Relaxed crystal structures

Li6GeBr8 (Fm-3m), relaxed in r2SCAN+rVV10:
{"group": "Fm-3m", "cell": {"a": 10.973}, "sites": [["Ge", "4a", 0, 0, 0], ["Li", "24d", 0, 0.25, 0.25], ["Br", "8c", 0.25, 0.25, 0.25], ["Br", "24e", 0.2531, 0, 0]]}

LiGeBr3 (P63), relaxed in r2SCAN+rVV10:
{"group": "P6_3", "cell": {"a": 6.839, "c": 6.642}, "sites": [["Li", "2a", 0, 0, 0.04], ["Ge", "2b", "1/3", "2/3", 0.0006], ["Br", "6c", 0.3041, 0.3285, 0.8036]]}

LiGeBr3 (Pnma), relaxed in r2SCAN+rVV10:
{"group": "Pnma", "cell": {"a": 7.717, "b": 9.998, "c": 6.567}, "sites": [["Li", "4b", 0, 0, 0.5], ["Ge", "4c", 0.027, 0.25, -0.0309], ["Br", "4c", 0.9352, 0.25, 0.3396], ["Br", "8d", 0.8203, 0.0679, 0.8415]]}

Li2GeBr4 (Pnma), relaxed in r2SCAN+rVV10:
{"group": "Pnma", "cell": {"a": 13.867, "b": 7.824, "c": 6.642}, "sites": [["Li", "4a", 0, 0, 0], ["Li", "4c", 0.0862, 0.25, 0.436], ["Ge", "4c", 0.2719, 0.25, 0.9994], ["Br", "4c", 0.0882, 0.25, 0.8041], ["Br", "4c", 0.4291, 0.25, 0.2517], ["Br", "8d", 0.1629, 0.9915, 0.2618]]}

Li3SbBr6 (C2/m), relaxed in r2SCAN+rVV10:
{"group": "C2/m", "cell": {"a": 6.801, "b": 11.771, "c": 6.89, "beta": 110.14}, "sites": [["Sb", "2a", 0, 0, 0], ["Li", "2d", 0, 0.5, 0.5], ["Li", "4h", 0, 0.1535, 0.5], ["Br", "4i", 0.7515, 0, 0.2501], ["Br", "8j", 0.2487, 0.1635, 0.2701]]}

Li4AgCl5 (I4/mmm), relaxed in r2SCAN+rVV10:
{"group": "I4/mmm", "cell": {"a": 3.7, "c": 26.06}, "sites": [["Ag", "2a", 0, 0, 0], ["Cl", "2b", 0, 0, 0.5], ["Cl", "4e", 0, 0, 0.1069], ["Li", "4e", 0, 0, 0.2024], ["Cl", "4e", 0, 0, 0.298], ["Li", "4e", 0, 0, 0.3941]]}

Rb2AgBr3 (Pnma), relaxed in r2SCAN+rVV10:
{"group": "Pnma", "cell": {"a": 9.476, "b": 4.627, "c": 18.513}, "sites": [["Ag", "4c", 0.1281, 0.25, 0.1348], ["Br", "4c", 0.1936, 0.25, 0.2767], ["Br", "4c", 0.3846, 0.25, 0.0722], ["Br", "4c", 0.0036, 0.25, 0.9009], ["Rb", "4c", 0.573, 0.25, 0.7884], ["Rb", "4c", 0.748, 0.25, 0.0409]]}

Li4AgCl5 (R-3m), relaxed in r2SCAN+rVV10:
{"group": "R-3m", "cell": {"a": 3.63, "c": 45.556}, "sites": [["Ag", "3a", 0, 0, 0], ["Cl", "3b", 0, 0, 0.5], ["Cl", "6c", 0, 0, 0.1026], ["Li", "6c", 0, 0, 0.1987], ["Cl", "6c", 0, 0, 0.2943], ["Li", "6c", 0, 0, 0.404]]}

Li4AgCl5 (C2/m), relaxed in r2SCAN+rVV10:
{"group": "C2/m", "cell": {"a": 12.2, "b": 3.644, "c": 9.069, "beta": 119.66}, "sites": [["Ag", "2a", 0, 0, 0], ["Cl", "2c", 0, 0, 0.5], ["Cl", "4i", 0.2047, 0, 0.3115], ["Cl", "4i", 0.6081, 0, 0.8872], ["Li", "4i", 0.4036, 0, 0.5997], ["Li", "4i", 0.7992, 0, 0.2073]]}
